Relaxed structures from a DFT study of an O vacancy holding one H in amorphous In-Ga-Zn oxide (In:Ga:Zn = 2:1:2)

They can include metastable forms and reference structures, such as a clean host or a free molecule. Learned potentials proposed many of the starting structures, and made any amorphous part.

A periodic cell (Ga14HIn28O90Zn28, charge +1), relaxed in r2SCAN:
161
Lattice="12.7228 0 0 0 12.7228 0 0 0 12.7228" pbc="T T T"
Zn 5.867 5.589 -0.001
Zn 8.911 0.812 0.212
In 8.025 3.627 0.285
Zn 0.899 6.797 0.282
O 4.735 9.084 0.254
Ga 4.767 11.311 0.336
O 5.278 0.611 0.448
O 12.567 2.534 0.501
O 3.298 3.858 0.5
Ga 1.958 12.695 0.471
Ga 1.634 2.908 0.638
In 8.515 6.919 0.608
Zn 1.418 9.791 0.725
O 7.945 8.962 0.84
O 2.987 11.207 0.85
O 6.089 3.903 0.964
O 8.043 11.99 0.993
Ga 11.448 12.227 1.135
O 9.193 5.028 1.21
O 12.395 8.024 1.209
O 2.566 1.445 1.39
In 4.649 2.448 1.388
O 10.591 10.551 1.425
O 6.461 6.683 1.503
O 0.515 12.148 1.506
O 2.507 6.869 1.551
Ga 8.712 10.444 1.574
O 7.955 1.936 1.708
In 6.03 8.788 1.892
Zn 3.016 5.07 2.011
O 5.516 11.005 2.033
O 10.585 0.792 2.131
In 6.565 0.202 2.194
Zn 11.783 2.409 2.216
O 1.392 3.973 2.315
O 9.775 7.27 2.674
O 1.758 9.573 2.713
Ga 11.584 7.69 2.788
Zn 3.652 10.753 2.914
Ga 2.635 7.969 3.031
In 9.585 5.214 3.176
Zn 1.199 12.718 3.232
O 5.157 1.575 3.262
O 4.277 8.765 3.308
In 9.152 1.701 3.397
O 10.596 3.45 3.445
O 4.266 4.932 3.412
H 12.196 6.298 3.446
O 8.718 10.225 3.419
In 6.158 5.849 3.453
O 0.262 1.683 3.725
O 6.85 7.99 3.722
Zn 10.604 10.761 3.833
Ga 1.291 3.218 3.955
O 11.694 9.046 4.009
O 7.586 0.362 4.056
Zn 8.707 8.265 4.082
O 12.252 11.786 4.074
O 2.862 12.109 4.105
Zn 0.656 10.185 4.169
O 7.887 5.083 4.287
Zn 3.607 1.218 4.483
O 2.101 7.102 4.601
Zn 0.32 6.152 4.94
Zn 6.289 1.675 5.007
O 5.828 10.718 4.988
O 0.284 4.27 5.143
Zn 3.457 5.505 5.07
In 7.827 11.268 5.126
O 2.562 2.707 5.163
In 5.482 8.572 5.2
In 11.929 0.696 5.339
O 10.054 1.546 5.261
Zn 11.169 3.43 5.438
O 5.24 6.36 5.417
O 9.498 7.674 5.704
O 9.827 10.689 5.711
O 7.415 2.784 6.034
O 4.811 0.822 6.069
In 11.174 8.834 6.088
O 0.724 9.956 6.108
Zn 8.271 4.529 6.15
In 4.278 11.413 6.186
O 12.62 7.288 6.43
In 1.917 8.285 6.443
O 3.817 9.183 6.465
O 10.124 4.479 6.613
Zn 8.747 1.651 6.784
O 2.589 5.257 6.789
O 12.322 2.232 6.896
O 6.706 8.627 6.909
O 8.089 12.463 6.913
In 1.357 3.48 6.975
O 11.784 12.363 7.096
In 5.644 5.409 7.216
Zn 8.292 7.592 7.186
O 2.851 12.013 7.539
In 0.886 11.449 7.64
O 7.627 5.758 7.665
In 9.928 11.421 7.715
In 4.225 1.622 7.939
O 5.054 3.616 8.001
O 10.902 9.573 7.995
O 5.404 11.07 8.083
Zn 12.657 6.639 8.265
In 5.162 8.813 8.317
Ga 6.912 12.09 8.32
O 9.897 1.846 8.358
O 0.001 4.72 8.363
O 4.592 6.752 8.369
O 1.776 7.53 8.443
Ga 11.715 1.134 8.505
O 2.363 2.446 8.491
In 10.661 3.875 8.51
Ga 2.935 6.036 8.451
O 6.243 1.006 8.868
O 0.623 0.404 9.114
O 9 7.745 9.126
O 8.235 11.048 9.127
Zn 6.45 3.072 9.191
Zn 3.809 11.451 9.336
O 8.2 3.675 9.435
O 0.611 10.357 9.357
Ga 10.583 8.686 9.525
O 10.793 12.334 9.489
In 8.264 5.772 9.787
O 3.632 9.549 9.755
O 3.774 0.601 9.865
O 2.466 5.107 9.908
O 12.03 7.595 9.936
Zn 7.999 9.31 9.936
O 11.867 2.606 9.976
O 10.318 5.279 10.005
O 6.361 8.474 10.041
Ga 2.022 1.265 10.059
Zn 8.874 2.001 10.149
In 1.652 8.833 10.147
In 0.671 4.098 10.289
Zn 9.317 11.84 10.702
In 12.495 11.781 10.711
O 5.455 2.855 10.922
O 9.946 9.847 10.889
In 5.758 0.73 11.029
O 7.969 0.512 11.074
In 3.816 4.102 11.134
Ga 11.3 6.271 11.145
Zn 5.16 9.382 11.134
O 1.964 2.765 11.298
O 5.297 11.366 11.314
O 1.491 0.066 11.475
O 4.401 6.045 11.691
Zn 11.377 2.051 11.808
O 0.077 5.479 11.833
O 7.643 5.638 11.773
O 9.482 2.512 12.009
O 11.002 0.019 12.13
O 1.911 8.252 12.082
O 0.058 10.259 12.13
O 10.229 7.342 12.163
Zn 3.635 7.498 12.597
In 11.117 9.176 12.597

A periodic cell (Ga14HIn28O90Zn28, charge +1), relaxed in HSE06:
161
Lattice="12.7228 0 0 0 12.7228 0 0 0 12.7228" pbc="T T T"
Zn 8.898 0.811 0.216
In 8.04 3.619 0.305
Zn 0.881 6.812 0.28
O 4.738 9.073 0.26
Ga 4.766 11.345 0.35
O 5.289 0.619 0.448
O 12.564 2.557 0.509
O 3.296 3.832 0.52
Ga 1.944 12.689 0.459
In 8.508 6.927 0.593
Ga 1.631 2.897 0.657
Zn 1.407 9.79 0.72
O 2.983 11.211 0.835
O 6.087 3.854 0.87
O 7.941 8.957 0.871
O 8.036 11.99 1.014
Ga 11.436 12.22 1.116
O 9.171 5.044 1.205
O 12.377 8.035 1.208
O 2.56 1.428 1.378
In 4.653 2.435 1.379
O 10.576 10.55 1.399
O 6.467 6.676 1.516
O 0.499 12.157 1.492
O 2.49 6.874 1.561
Ga 8.708 10.445 1.588
O 7.961 1.941 1.73
In 6.019 8.784 1.89
Zn 3.015 5.072 2.013
O 5.508 11.016 2.035
O 10.579 0.784 2.119
In 6.566 0.207 2.199
Zn 11.77 2.402 2.219
O 1.404 3.961 2.328
O 9.787 7.251 2.692
O 1.752 9.571 2.716
Ga 11.583 7.696 2.791
Zn 3.634 10.756 2.902
Ga 2.636 7.975 3.036
Zn 1.183 0.008 3.214
In 9.562 5.207 3.162
O 5.158 1.579 3.25
O 4.275 8.771 3.312
In 9.161 1.68 3.402
O 10.567 3.455 3.439
O 4.276 4.984 3.409
H 12.22 6.309 3.434
O 8.73 10.232 3.429
In 6.157 5.889 3.476
O 0.246 1.69 3.733
O 6.834 8.011 3.725
Zn 10.612 10.761 3.857
Ga 1.285 3.213 3.965
O 11.691 9.043 4.023
O 7.589 0.352 4.051
Zn 8.703 8.258 4.075
O 12.26 11.791 4.085
O 2.845 12.119 4.079
Zn 0.655 10.186 4.182
O 7.884 5.127 4.288
Zn 3.608 1.202 4.485
O 2.106 7.122 4.615
Zn 6.289 1.665 5.014
Zn 0.331 6.156 4.955
O 5.852 10.716 5.027
O 0.287 4.271 5.146
Zn 3.466 5.534 5.078
In 7.841 11.279 5.127
O 10.085 1.528 5.244
O 2.55 2.691 5.162
In 5.48 8.582 5.21
In 11.949 0.693 5.351
Zn 11.171 3.427 5.424
O 5.244 6.372 5.435
O 9.485 7.693 5.714
O 9.822 10.69 5.723
O 7.476 2.766 5.971
O 4.806 0.814 6.078
Zn 8.28 4.524 6.145
In 11.163 8.82 6.092
O 0.738 9.953 6.119
In 4.305 11.406 6.214
O 12.62 7.301 6.436
In 1.921 8.296 6.451
O 3.821 9.177 6.473
O 10.135 4.458 6.621
Zn 8.782 1.645 6.776
O 2.585 5.249 6.792
O 12.336 2.226 6.898
O 6.675 8.588 6.924
O 8.104 12.46 6.916
In 1.369 3.469 6.971
O 11.795 12.359 7.097
In 5.648 5.438 7.231
Zn 8.281 7.584 7.194
O 2.843 11.97 7.524
In 0.883 11.438 7.649
O 7.627 5.74 7.67
In 9.941 11.415 7.714
In 4.239 1.635 7.941
O 5.092 3.605 7.918
O 10.896 9.566 7.989
O 5.419 11.065 8.086
Zn 12.662 6.638 8.263
In 5.156 8.802 8.33
Ga 6.924 12.089 8.318
O 9.916 1.864 8.368
O 0.023 4.716 8.37
O 4.58 6.743 8.387
O 1.784 7.53 8.442
Ga 11.724 1.131 8.507
O 2.377 2.432 8.469
In 10.71 3.87 8.498
Ga 2.927 6.023 8.451
O 6.242 0.993 8.87
O 0.629 0.4 9.11
O 8.995 7.733 9.132
O 8.247 11.049 9.118
Zn 6.419 3.077 9.189
Zn 3.805 11.452 9.309
O 0.624 10.356 9.368
O 8.159 3.673 9.471
Ga 10.573 8.681 9.517
O 10.807 12.326 9.478
O 3.769 0.594 9.843
In 8.282 5.75 9.781
O 3.636 9.553 9.752
O 2.474 5.086 9.903
O 12.006 7.584 9.92
Zn 8.001 9.306 9.93
Ga 2.027 1.271 10.049
O 11.886 2.611 9.979
O 10.324 5.261 9.989
O 6.347 8.51 10.044
In 1.677 8.837 10.134
Zn 8.874 2.019 10.159
In 0.676 4.104 10.299
Zn 9.324 11.846 10.687
In 12.502 11.782 10.707
O 5.381 2.83 10.873
O 9.943 9.834 10.882
In 5.751 0.733 11.018
O 7.967 0.517 11.076
Ga 11.287 6.27 11.131
Zn 5.156 9.417 11.144
In 3.796 4.102 11.167
O 1.959 2.767 11.295
O 5.293 11.389 11.334
O 1.482 0.075 11.466
O 4.376 6.024 11.737
Zn 11.378 2.057 11.814
O 0.068 5.491 11.816
O 7.655 5.677 11.758
O 9.478 2.516 12.024
O 11 0.022 12.116
O 1.9 8.255 12.065
O 0.036 10.276 12.138
O 10.236 7.341 12.168
Zn 3.623 7.502 12.614
In 11.111 9.178 12.587
Zn 5.891 5.593 12.71

A periodic cell (Ga14HIn28O90Zn28, net moment 1 μB), relaxed in r2SCAN:
161
Lattice="12.7228 0 0 0 12.7228 0 0 0 12.7228" pbc="T T T"
In 8.047 3.48 0.016
Zn 5.942 5.734 0.09
O 5.005 8.847 0.207
Ga 4.747 10.729 0.153
Zn 9.04 0.745 0.296
Zn 0.856 6.757 0.3
Ga 1.961 12.454 0.404
O 5.325 0.842 0.495
O 12.399 2.714 0.611
O 3.312 3.692 0.644
O 9.391 4.96 0.564
Ga 1.602 2.774 0.725
O 7.825 8.974 0.685
O 2.991 10.949 0.737
O 7.976 11.926 0.735
In 8.647 6.904 0.758
Zn 1.28 9.68 0.822
O 6.292 4.056 0.93
Ga 11.469 12.057 1.088
O 12.456 8.129 1.187
O 10.56 10.428 1.23
In 11.306 4.586 1.266
Ga 8.691 10.436 1.435
O 2.221 1.199 1.479
In 4.916 2.618 1.458
O 0.522 11.786 1.461
O 7.929 1.941 1.604
O 2.492 6.877 1.588
O 6.572 6.716 1.658
O 5.477 10.914 1.92
In 6.546 0.111 2.034
O 10.434 0.531 2.037
Zn 2.998 5.077 2.007
In 6.1 8.782 2.125
Zn 11.708 1.923 2.31
O 1.355 3.981 2.302
O 9.768 7.42 2.46
Ga 11.516 7.806 2.735
O 1.779 9.54 2.797
Zn 3.644 10.726 2.883
O 10.615 3.441 3.005
Zn 1.263 0.016 3.093
Ga 2.66 7.942 3.097
O 8.7 10.468 3.249
O 5.092 1.634 3.272
In 8.888 2.04 3.441
O 4.241 4.975 3.446
H 12.216 6.475 3.442
O 4.303 8.741 3.396
In 6.139 5.842 3.547
O 0.307 1.675 3.737
Zn 10.543 10.886 3.753
O 7.51 0.378 3.898
O 6.909 8.041 3.92
Ga 1.269 3.254 3.958
O 11.641 9.156 3.972
O 12.238 11.876 4.029
O 2.895 12.118 4.018
Zn 8.729 7.257 4.092
O 7.99 5.414 4.233
Zn 0.624 10.27 4.161
Zn 3.575 1.21 4.513
O 2.111 7.087 4.676
Zn 6.253 1.634 4.931
Zn 11.017 3.719 4.926
Zn 0.257 6.218 4.921
In 7.832 11.325 4.981
O 10.166 1.732 5.098
O 0.232 4.31 5.104
Zn 3.441 5.538 5.137
O 5.855 10.691 5.107
O 2.509 2.723 5.191
O 7.721 2.795 5.332
In 11.954 0.776 5.353
In 5.542 8.579 5.39
O 5.217 6.374 5.54
O 9.794 10.799 5.638
O 9.491 7.624 5.783
Zn 8.316 4.62 5.921
In 11.066 8.918 6.012
O 4.877 0.885 6.063
O 0.753 10.043 6.089
In 4.271 11.458 6.237
O 10.165 4.565 6.382
O 12.56 7.387 6.389
In 1.865 8.348 6.469
O 3.803 9.197 6.541
Zn 8.818 1.768 6.608
O 8.042 12.642 6.79
O 2.621 5.202 6.874
O 12.269 2.318 7.04
In 1.355 3.468 6.987
O 11.789 12.435 7.084
Zn 8.288 7.369 7.176
O 2.74 12.429 7.176
In 5.604 5.441 7.349
O 6.628 8.479 7.25
In 0.969 11.536 7.614
In 9.901 11.546 7.625
O 7.65 5.539 7.761
O 5.21 3.53 7.94
O 10.644 9.603 7.902
In 4.161 1.579 7.96
O 5.347 11.191 8.108
In 10.841 3.942 8.21
Zn 12.588 6.749 8.209
Ga 6.863 12.258 8.219
O 9.687 2.159 8.321
O 0.058 4.825 8.358
Ga 11.717 1.19 8.53
Ga 2.814 6.029 8.537
O 1.714 7.547 8.453
In 4.795 8.81 8.528
O 2.339 2.538 8.611
O 4.508 6.696 8.559
O 6.205 1.101 8.919
Zn 7.585 9.306 8.904
O 8.185 11.117 8.934
O 0.604 0.399 9.132
O 8.879 7.776 9.118
O 0.329 10.332 9.148
Zn 6.332 3.122 9.425
O 10.639 12.555 9.42
Ga 10.418 8.79 9.488
O 3.227 9.725 9.558
Zn 4.036 11.413 9.734
O 10.246 5.241 9.808
O 11.89 7.644 9.846
O 3.723 0.59 9.853
O 11.864 2.607 9.945
In 8.22 5.822 9.903
Ga 1.996 1.234 10.106
Zn 8.933 2.047 10.145
O 2.383 5.153 10.053
O 6.176 8.879 10.051
In 1.403 8.946 10.197
In 0.631 4.075 10.288
O 7.817 3.783 10.458
In 12.374 11.711 10.596
Zn 9.131 11.785 10.608
O 10.19 10.081 10.807
O 7.957 0.555 11.011
O 5.233 2.8 11.019
Ga 11.189 6.275 10.979
In 5.769 0.742 11.142
In 3.699 4.089 11.276
O 5.245 11.444 11.318
O 1.837 2.735 11.426
O 1.442 12.705 11.448
O 7.409 6.578 11.697
Zn 11.508 1.908 11.754
Zn 6.626 8.443 11.77
O 12.579 5.413 11.867
O 4.378 5.956 11.856
O 0.225 10.083 11.887
O 9.651 2.339 12.021
O 1.878 8.057 11.99
O 10.215 7.379 12.051
O 11.205 12.69 12.098
In 11.192 9.143 12.441
Zn 3.621 7.543 12.492

A periodic cell (Ga14HIn28O90Zn28, net moment 1 μB), relaxed in HSE06:
161
Lattice="12.7228 0 0 0 12.7228 0 0 0 12.7228" pbc="T T T"
In 8.067 3.482 0.032
Zn 5.959 5.736 0.085
O 5.004 8.849 0.214
Ga 4.744 10.727 0.166
Zn 0.845 6.777 0.287
Zn 9.054 0.759 0.355
Ga 1.951 12.441 0.382
O 5.364 0.87 0.505
O 12.382 2.748 0.617
O 9.38 4.969 0.583
Ga 1.586 2.774 0.73
O 3.313 3.664 0.659
O 7.815 8.978 0.706
O 2.989 10.951 0.735
O 7.971 11.938 0.747
In 8.649 6.916 0.757
Zn 1.249 9.697 0.832
O 6.292 4.035 0.877
Ga 11.473 12.037 1.038
O 12.441 8.147 1.176
O 10.544 10.422 1.186
In 11.278 4.603 1.312
Ga 8.687 10.446 1.435
O 0.514 11.756 1.429
O 2.169 1.183 1.456
In 4.932 2.625 1.466
O 7.945 1.966 1.642
O 2.479 6.879 1.595
O 6.577 6.716 1.664
O 5.477 10.918 1.925
In 6.552 0.113 2.037
O 10.454 0.511 1.982
Zn 2.995 5.074 2.006
In 6.088 8.779 2.125
Zn 11.67 1.934 2.305
O 1.369 3.967 2.311
O 9.768 7.405 2.463
Ga 11.51 7.82 2.724
O 1.769 9.534 2.803
Zn 3.623 10.733 2.876
O 10.584 3.444 3.025
Zn 1.235 0.03 3.058
Ga 2.659 7.947 3.097
O 8.703 10.498 3.246
O 5.08 1.663 3.278
O 4.241 5.022 3.447
H 12.23 6.489 3.421
O 4.3 8.745 3.392
In 8.846 2.089 3.488
In 6.125 5.878 3.561
O 0.273 1.682 3.732
Zn 10.542 10.885 3.767
O 7.492 0.384 3.899
O 6.888 8.044 3.921
Ga 1.252 3.245 3.961
O 11.628 9.15 3.983
O 12.234 11.879 4.021
O 2.86 12.137 3.975
Zn 8.714 7.239 4.088
O 7.952 5.409 4.246
Zn 0.619 10.273 4.174
Zn 3.563 1.187 4.525
O 2.117 7.109 4.689
Zn 6.236 1.638 4.936
Zn 0.269 6.231 4.925
Zn 11.034 3.704 4.95
In 7.835 11.344 4.979
O 10.166 1.716 5.089
O 0.232 4.32 5.098
Zn 3.442 5.57 5.147
O 5.874 10.689 5.146
O 2.478 2.7 5.193
In 11.951 0.771 5.341
O 7.725 2.788 5.338
In 5.546 8.585 5.404
O 5.222 6.38 5.564
O 9.774 10.778 5.644
O 9.468 7.596 5.787
Zn 8.317 4.622 5.93
In 11.031 8.882 6.002
O 4.871 0.879 6.076
O 0.803 10.05 6.087
In 4.313 11.444 6.294
O 10.157 4.53 6.405
O 12.559 7.404 6.388
In 1.873 8.359 6.479
Zn 8.841 1.762 6.615
O 3.822 9.18 6.563
O 8.062 12.644 6.79
O 2.616 5.187 6.877
O 12.275 2.315 7.031
In 1.361 3.452 6.985
O 11.804 12.433 7.062
Zn 8.268 7.366 7.192
O 2.756 12.391 7.17
O 6.613 8.474 7.262
In 5.6 5.439 7.358
In 0.976 11.541 7.598
In 9.926 11.529 7.614
O 7.632 5.539 7.779
O 5.232 3.527 7.916
O 10.664 9.591 7.885
In 4.184 1.585 7.966
O 5.39 11.198 8.129
In 10.849 3.939 8.227
Zn 12.597 6.748 8.205
Ga 6.896 12.273 8.227
O 9.703 2.163 8.335
O 0.059 4.82 8.368
O 1.726 7.54 8.449
Ga 11.725 1.193 8.525
Ga 2.808 6.01 8.536
In 4.793 8.771 8.544
O 2.354 2.517 8.582
O 4.503 6.672 8.571
O 6.222 1.106 8.921
Zn 7.567 9.321 8.906
O 8.213 11.116 8.914
O 0.611 0.405 9.117
O 8.865 7.779 9.118
O 0.369 10.342 9.14
Zn 6.324 3.125 9.43
O 10.664 12.538 9.39
Ga 10.408 8.784 9.468
O 3.253 9.714 9.562
Zn 4.075 11.404 9.738
O 3.733 0.584 9.829
O 10.238 5.242 9.809
O 11.868 7.638 9.827
O 11.876 2.613 9.944
In 8.224 5.819 9.907
O 2.402 5.112 10.04
Ga 2.012 1.233 10.087
O 6.166 8.898 10.059
Zn 8.918 2.054 10.154
In 1.43 8.96 10.19
In 0.634 4.08 10.296
O 7.807 3.795 10.469
In 12.407 11.716 10.573
Zn 9.157 11.795 10.588
O 10.175 10.059 10.79
O 7.956 0.546 10.998
O 5.198 2.783 10.989
Ga 11.189 6.278 10.97
In 5.783 0.749 11.15
In 3.693 4.079 11.303
O 5.237 11.47 11.348
O 1.83 2.733 11.424
O 1.47 12.69 11.419
O 7.418 6.588 11.692
Zn 11.502 1.921 11.759
O 12.593 5.434 11.828
Zn 6.624 8.446 11.774
O 4.359 5.935 11.901
O 0.218 10.078 11.863
O 9.637 2.33 12.03
O 1.879 8.054 11.966
O 10.225 7.373 12.059
O 11.239 12.688 12.056
In 11.189 9.144 12.408
Zn 3.612 7.54 12.505

A periodic cell (Ga14HIn28O90Zn28, charge -1), relaxed in r2SCAN:
161
Lattice="12.7228 0 0 0 12.7228 0 0 0 12.7228" pbc="T T T"
Zn 5.889 5.602 0.034
Zn 8.911 0.817 0.179
O 4.836 9.119 0.202
Zn 0.957 6.765 0.327
Ga 4.714 11.133 0.29
O 5.286 0.619 0.431
In 8.108 3.715 0.397
Ga 1.936 12.665 0.423
O 12.582 2.583 0.491
O 3.334 3.859 0.49
O 7.645 9.149 0.484
Ga 1.666 2.894 0.633
In 8.519 7.026 0.55
Zn 1.448 9.703 0.687
O 2.945 11.153 0.77
O 8.043 11.975 0.924
O 6.13 3.967 1.06
Ga 11.433 12.296 1.1
O 12.356 7.92 1.181
O 2.582 1.408 1.319
O 9.173 5.185 1.33
In 4.696 2.456 1.357
O 10.583 10.639 1.361
O 6.468 6.766 1.503
Ga 8.699 10.369 1.451
O 0.493 12.142 1.462
O 2.583 6.882 1.554
O 7.934 1.935 1.658
Zn 3.084 5.086 2.007
O 9.619 8.133 2.046
In 5.94 8.796 2.001
O 5.454 11.011 2.033
In 6.563 0.172 2.135
O 10.559 0.843 2.083
Zn 11.775 2.448 2.194
O 1.482 3.94 2.317
Ga 11.397 7.528 2.735
O 1.747 9.543 2.686
Zn 3.598 10.745 2.932
Ga 2.635 7.945 3.058
O 5.142 1.574 3.238
Zn 1.158 12.7 3.198
In 9.891 5.416 3.264
H 0.238 6.735 3.278
O 8.605 10.335 3.314
In 9.13 1.772 3.363
O 10.575 3.404 3.412
O 4.33 4.983 3.428
In 6.268 5.806 3.424
O 4.257 8.81 3.389
O 0.252 1.683 3.707
Zn 10.564 10.724 3.68
O 6.84 7.998 3.779
Zn 8.744 8.329 3.833
O 11.598 9.002 3.936
O 7.561 0.41 4.004
Ga 1.305 3.206 3.958
O 12.211 11.768 4.008
O 2.819 12.13 4.026
Zn 0.563 10.12 4.102
O 8.015 5.037 4.176
Zn 3.61 1.157 4.491
O 2.288 7.144 4.715
Zn 0.369 6.209 4.792
Zn 6.273 1.704 4.96
O 0.316 4.312 5.114
Zn 3.535 5.564 5.088
O 5.893 10.653 5.119
In 7.851 11.342 5.067
O 10.005 1.523 5.249
O 2.548 2.643 5.177
In 11.879 0.681 5.281
In 5.539 8.531 5.348
Zn 11.187 3.466 5.364
O 5.361 6.336 5.473
O 9.389 7.754 5.54
O 9.832 10.746 5.615
O 4.875 0.786 6.046
O 7.369 2.804 6.033
Zn 8.29 4.509 6.033
In 11.111 8.822 6.016
O 0.749 9.999 6.059
O 12.591 7.3 6.349
In 4.333 11.375 6.295
In 1.899 8.329 6.459
O 10.137 4.505 6.561
O 3.846 9.175 6.56
Zn 8.726 1.685 6.773
O 2.667 5.176 6.796
O 12.296 2.259 6.865
O 8.069 12.493 6.897
In 1.374 3.452 6.955
Zn 8.272 7.381 6.994
O 11.802 12.374 7.054
O 6.691 8.569 7.192
In 5.611 5.299 7.259
O 2.828 12.261 7.351
O 7.617 5.661 7.63
In 9.943 11.434 7.641
In 0.95 11.505 7.61
In 4.136 1.484 7.925
O 10.709 9.504 7.927
O 4.989 3.517 8.026
Zn 12.619 6.656 8.181
O 5.374 11.067 8.196
O 9.888 1.915 8.334
O 0.045 4.736 8.338
Ga 6.899 12.103 8.307
In 10.735 3.892 8.433
Ga 2.881 6.006 8.444
O 4.567 6.67 8.412
O 1.747 7.51 8.42
Ga 11.694 1.135 8.473
O 2.333 2.418 8.522
In 4.9 8.754 8.542
O 6.201 0.98 8.895
Zn 7.689 9.148 8.915
O 8.995 7.671 9.038
O 8.216 10.984 9.036
O 0.585 0.39 9.102
Zn 6.4 3.02 9.203
O 0.425 10.342 9.219
O 10.711 12.384 9.419
O 8.119 3.666 9.494
Ga 10.485 8.719 9.562
O 3.349 9.598 9.682
Zn 3.984 11.368 9.722
In 8.281 5.744 9.79
O 12.004 7.62 9.842
O 3.752 0.542 9.932
O 2.458 5.1 9.93
O 11.876 2.615 9.954
O 10.341 5.25 9.959
Ga 1.986 1.224 10.075
O 6.33 8.517 10.072
Zn 8.914 2.037 10.156
In 1.424 8.863 10.169
In 0.673 4.09 10.291
Zn 9.251 11.729 10.636
In 12.38 11.709 10.667
O 10.236 10.002 10.896
O 8.018 0.49 11.018
O 5.455 2.839 10.978
In 5.813 0.732 11.075
In 3.825 4.093 11.122
Ga 11.316 6.298 11.077
O 1.964 2.745 11.303
O 5.436 11.311 11.324
O 1.413 0.013 11.441
O 4.468 6.025 11.654
Zn 6.378 9.454 11.658
Zn 11.392 2.069 11.796
O 0.075 5.506 11.796
O 7.667 5.661 11.79
O 10.167 7.412 11.947
O 9.489 2.545 12.03
O 1.943 8.169 12.035
O 0.153 10.126 12.019
O 11.051 0.068 12.082
Zn 3.752 7.616 12.322
In 11.152 9.141 12.664

A periodic cell (Ga14HIn28O90Zn28, charge -1), relaxed in HSE06:
161
Lattice="12.7228 0 0 0 12.7228 0 0 0 12.7228" pbc="T T T"
Zn 5.922 5.613 0.017
Zn 8.893 0.819 0.187
O 4.822 9.119 0.216
Zn 0.926 6.78 0.327
Ga 4.703 11.132 0.301
O 5.299 0.629 0.427
In 8.123 3.703 0.424
Ga 1.921 12.662 0.412
O 12.577 2.607 0.501
O 3.332 3.835 0.516
O 7.628 9.152 0.507
In 8.523 7.033 0.554
Ga 1.661 2.887 0.653
Zn 1.425 9.712 0.688
O 2.932 11.156 0.757
O 6.132 3.916 0.95
O 8.037 11.974 0.946
Ga 11.415 12.282 1.077
O 12.332 7.935 1.182
O 2.57 1.395 1.308
In 4.702 2.443 1.348
O 9.161 5.189 1.325
O 10.564 10.631 1.33
O 0.473 12.15 1.443
O 6.47 6.765 1.52
Ga 8.691 10.367 1.466
O 2.568 6.888 1.556
O 7.941 1.936 1.686
Zn 3.086 5.09 2.014
In 5.923 8.795 2.001
O 5.442 11.019 2.034
In 6.559 0.172 2.135
O 10.55 0.831 2.063
O 9.597 8.132 2.056
Zn 11.757 2.436 2.197
O 1.494 3.933 2.332
Ga 11.38 7.539 2.736
O 1.731 9.543 2.69
Zn 3.577 10.747 2.926
Ga 2.621 7.952 3.06
O 5.142 1.576 3.223
In 9.897 5.413 3.244
Zn 1.137 12.713 3.173
H 0.268 6.773 3.27
O 8.617 10.343 3.327
In 9.137 1.739 3.374
O 10.543 3.398 3.41
O 4.349 5.033 3.426
O 4.244 8.817 3.382
In 6.269 5.86 3.457
O 0.236 1.691 3.715
Zn 10.565 10.724 3.704
O 6.813 8.029 3.785
Zn 8.725 8.329 3.838
O 7.561 0.388 3.996
Ga 1.298 3.203 3.967
O 11.587 8.999 3.957
O 12.211 11.77 4.014
O 2.795 12.146 3.991
Zn 0.557 10.119 4.124
O 8.024 5.119 4.178
Zn 3.61 1.141 4.492
O 2.29 7.161 4.724
Zn 0.355 6.217 4.791
Zn 6.274 1.685 4.962
O 0.318 4.314 5.115
Zn 3.542 5.594 5.093
In 7.857 11.346 5.074
O 10.043 1.49 5.232
O 2.533 2.628 5.176
O 5.91 10.652 5.158
In 11.908 0.673 5.293
Zn 11.194 3.458 5.352
In 5.536 8.545 5.363
O 5.363 6.355 5.497
O 9.362 7.751 5.548
O 9.819 10.731 5.632
O 7.453 2.782 5.937
O 4.876 0.773 6.047
Zn 8.306 4.514 6.016
In 11.077 8.79 6.016
O 0.81 10.013 6.068
O 12.588 7.318 6.349
In 4.363 11.364 6.338
In 1.908 8.334 6.462
O 10.151 4.482 6.565
O 3.859 9.166 6.575
Zn 8.769 1.677 6.761
O 2.669 5.167 6.798
O 12.312 2.255 6.871
O 8.09 12.492 6.9
In 1.391 3.44 6.951
Zn 8.256 7.374 7.012
O 11.824 12.367 7.053
O 6.674 8.553 7.208
In 5.614 5.314 7.269
O 2.839 12.248 7.339
O 7.615 5.642 7.63
In 9.966 11.423 7.638
In 0.967 11.506 7.616
In 4.144 1.475 7.92
O 5.037 3.486 7.918
O 10.725 9.497 7.917
Zn 12.626 6.656 8.173
O 5.404 11.063 8.208
O 9.905 1.933 8.346
O 0.069 4.734 8.343
Ga 6.923 12.107 8.31
In 10.781 3.887 8.42
Ga 2.875 5.99 8.444
O 4.562 6.649 8.432
O 1.756 7.505 8.412
Ga 11.705 1.134 8.475
O 2.354 2.408 8.504
In 4.899 8.726 8.551
O 6.203 0.966 8.902
Zn 7.679 9.154 8.923
O 8.986 7.67 9.038
O 8.238 10.985 9.024
O 0.596 0.395 9.097
Zn 6.362 3.018 9.201
O 0.457 10.353 9.23
O 10.733 12.374 9.404
O 8.067 3.671 9.539
Ga 10.48 8.715 9.548
O 3.358 9.588 9.666
Zn 4.017 11.355 9.727
In 8.295 5.73 9.787
O 11.991 7.615 9.827
O 3.75 0.529 9.915
O 2.468 5.079 9.926
O 10.345 5.244 9.931
O 11.893 2.623 9.958
Ga 1.999 1.232 10.068
O 6.318 8.544 10.077
Zn 8.903 2.059 10.168
In 1.446 8.862 10.152
In 0.679 4.095 10.299
Zn 9.27 11.74 10.622
In 12.4 11.719 10.66
O 5.377 2.814 10.928
O 10.219 9.982 10.883
O 8.014 0.495 11.022
In 5.805 0.735 11.072
Ga 11.306 6.298 11.057
In 3.805 4.101 11.165
O 1.959 2.751 11.305
O 5.424 11.321 11.343
O 1.412 0.027 11.432
O 4.437 6.016 11.708
Zn 6.36 9.453 11.675
Zn 11.393 2.074 11.803
O 0.065 5.513 11.777
O 7.682 5.716 11.777
O 9.485 2.549 12.045
O 10.18 7.404 11.959
O 1.918 8.176 12.022
O 0.131 10.148 12.024
O 11.052 0.066 12.062
Zn 3.717 7.609 12.371
In 11.147 9.145 12.642
